Relaxed structures: R-3m Al4C3(0001) on P-3m1 Ge2Sb2Te5(0001)

7 cells of Al4C3(0001) on 4 of Ge2Sb2Te5(0001), with [5-4-10] along [11-20]; the film is strained by −3.7% and −3.7% in the plane and +0.7% along its normal. The learned potential PET-MAD placed the film on the substrate, for up to three pairs of terminations. DFT then relaxed up to 6 Å on each side of the interface, with the rest of the substrate held and the rest of the film rigid, and the same atoms of each slab alone.

The strained slab of R-3m Al4C3(0001) alone (84 Al and 63 C atoms), relaxed in r2SCAN+rVV10:
147
Lattice="8.4865 0 0 -4.2433 7.3495 0 0 0 38.4" pbc="T T F"
Al 1.506 0.507 7.623
Al 4.537 1.556 7.623
Al -0.918 2.607 7.623
Al 2.113 3.656 7.623
Al 5.143 4.706 7.623
Al -0.312 5.756 7.623
Al 2.719 6.806 7.623
C 3.325 0.156 7.899
C 6.356 1.207 7.899
C 0.9 2.257 7.899
C 3.931 3.306 7.899
C -1.524 4.356 7.899
C 1.506 5.406 7.899
C 4.537 6.456 7.899
Al 3.324 0.156 9.828
Al 6.355 1.206 9.828
Al 0.9 2.256 9.828
Al 3.93 3.306 9.828
Al -1.525 4.356 9.828
Al 1.506 5.406 9.828
Al 4.537 6.456 9.828
C 1.506 0.506 10.839
C 4.537 1.556 10.839
C -0.919 2.606 10.839
C 2.112 3.656 10.839
C 5.143 4.706 10.839
C -0.313 5.756 10.839
C 2.718 6.806 10.839
Al -0.313 0.856 11.84
Al 2.718 1.906 11.839
Al 5.749 2.956 11.839
Al 0.293 4.006 11.839
Al 3.324 5.056 11.839
Al -2.131 6.106 11.839
Al 0.899 7.156 11.839
C -0.312 0.856 13.752
C 2.718 1.906 13.752
C 5.749 2.956 13.752
C 0.294 4.006 13.752
C 3.325 5.056 13.752
C -2.131 6.106 13.752
C 0.9 7.156 13.752
Al 1.506 0.506 14.109
Al 4.537 1.556 14.109
Al -0.918 2.606 14.109
Al 2.112 3.656 14.109
Al 5.143 4.706 14.109
Al -0.312 5.756 14.109
Al 2.719 6.806 14.109
Al -0.313 0.856 15.935
Al 2.717 1.906 15.935
Al 5.748 2.956 15.935
Al 0.293 4.006 15.935
Al 3.324 5.056 15.935
Al -2.132 6.106 15.935
Al 0.899 7.156 15.935
C 1.505 0.506 16.293
C 4.536 1.556 16.293
C -0.92 2.606 16.293
C 2.111 3.656 16.293
C 5.142 4.706 16.293
C -0.313 5.756 16.293
C 2.717 6.806 16.293
Al 1.507 0.506 18.201
Al 4.538 1.556 18.201
Al -0.917 2.606 18.201
Al 2.114 3.655 18.201
Al 5.144 4.705 18.201
Al -0.311 5.755 18.201
Al 2.72 6.805 18.201
C -0.311 0.856 19.203
C 2.72 1.906 19.203
C 5.75 2.955 19.203
C 0.295 4.005 19.203
C 3.326 5.055 19.203
C -2.13 6.105 19.203
C 0.901 7.155 19.203
Al 3.326 0.155 20.204
Al 6.356 1.205 20.204
Al 0.901 2.255 20.204
Al 3.932 3.305 20.204
Al -1.524 4.355 20.204
Al 1.507 5.405 20.204
Al 4.538 6.455 20.204
C 3.325 0.156 22.113
C 6.356 1.206 22.113
C 0.9 2.256 22.113
C 3.931 3.306 22.113
C -1.525 4.356 22.113
C 1.506 5.406 22.113
C 4.537 6.456 22.113
Al -0.312 0.856 22.47
Al 2.719 1.906 22.47
Al 5.75 2.956 22.47
Al 0.294 4.006 22.47
Al 3.325 5.056 22.47
Al -2.131 6.106 22.47
Al 0.9 7.156 22.47
Al 3.324 0.156 24.295
Al 6.355 1.206 24.295
Al 0.899 2.256 24.295
Al 3.93 3.306 24.295
Al -1.526 4.356 24.295
Al 1.505 5.406 24.295
Al 4.536 6.456 24.295
C -0.313 0.856 24.653
C 2.718 1.906 24.653
C 5.748 2.956 24.653
C 0.293 4.006 24.653
C 3.324 5.056 24.653
C -2.132 6.106 24.653
C 0.899 7.156 24.653
Al -0.311 0.85 26.561
Al 2.72 1.9 26.561
Al 5.75 2.95 26.561
Al 0.295 4 26.561
Al 3.326 5.05 26.561
Al -2.13 6.1 26.561
Al 0.901 7.15 26.561
C 3.325 0.15 27.547
C 6.356 1.2 27.547
C 0.9 2.25 27.547
C 3.931 3.3 27.547
C -1.525 4.35 27.547
C 1.506 5.4 27.547
C 4.537 6.45 27.547
Al 1.509 0.501 28.572
Al 4.539 1.551 28.572
Al -0.916 2.601 28.572
Al 2.115 3.651 28.572
Al 5.146 4.701 28.572
Al -0.31 5.751 28.572
Al 2.721 6.801 28.572
C 1.505 0.5 30.502
C 4.535 1.55 30.502
C -0.92 2.6 30.502
C 2.111 3.65 30.502
C 5.142 4.7 30.502
C -0.314 5.75 30.502
C 2.717 6.8 30.502
Al 3.323 0.151 30.8
Al 6.354 1.201 30.8
Al 0.898 2.251 30.8
Al 3.929 3.301 30.8
Al -1.526 4.351 30.8
Al 1.504 5.401 30.8
Al 4.535 6.45 30.8
